Relaxed point defects in Sc2Os (I4/mmm)

Each is one defect in a periodic cell, named by the atoms that it adds and removes. Nearby atoms may have rearranged, and its site needn't be the most stable one. Unless it was free, the lattice is the bulk crystal's, which may come from another functional.

One interstitial He atom (HeOs16Sc32), relaxed in r2SCAN with the lattice free:
49
Lattice="6.4467 6.4466 0 6.4467 -6.4466 0 0 0 -11.7563" pbc="T T T"
Sc 4.835 -4.808 -10.252
Sc 8.058 -4.808 -10.252
Sc 1.667 -1.586 -10.279
Sc 4.846 -1.586 -10.252
Sc 8.047 -1.586 -10.252
Sc 11.226 -1.586 -10.279
Sc 4.835 1.637 -10.252
Sc 8.058 1.637 -10.252
He 6.447 4.86 -8.832
Sc 6.447 -6.366 -7.386
Sc 3.224 -3.198 -7.412
Sc 6.447 -3.186 -7.412
Sc 9.669 -3.198 -7.412
Sc 3.224 0.025 -7.412
Sc 6.447 0.014 -7.412
Sc 9.669 0.025 -7.412
Sc 6.447 3.194 -7.386
Os 4.835 -4.805 -5.87
Os 8.059 -4.805 -5.87
Os 1.609 -1.586 -5.886
Os 4.834 -1.586 -5.879
Os 8.06 -1.586 -5.879
Os 11.284 -1.586 -5.886
Os 4.834 1.633 -5.87
Os 8.059 1.633 -5.87
Sc 3.225 -3.195 -4.352
Sc 6.447 -3.195 -4.351
Sc 9.669 -3.195 -4.352
Sc 3.225 0.023 -4.352
Sc 6.447 0.023 -4.351
Sc 9.669 0.023 -4.352
Sc 6.447 -6.424 -4.349
Sc 6.447 3.253 -4.349
Sc 4.838 -4.807 -1.556
Sc 8.055 -4.807 -1.556
Sc 1.608 -1.586 -1.559
Sc 4.838 -1.586 -1.557
Sc 8.055 -1.586 -1.557
Sc 11.285 -1.586 -1.559
Sc 4.838 1.636 -1.556
Sc 8.055 1.636 -1.556
Os 6.447 -6.423 -0.023
Os 3.228 -3.198 -0.038
Os 6.447 -3.199 -0.029
Os 9.665 -3.198 -0.038
Os 3.228 0.027 -0.038
Os 6.447 0.028 -0.029
Os 9.665 0.027 -0.038
Os 6.447 3.252 -0.022
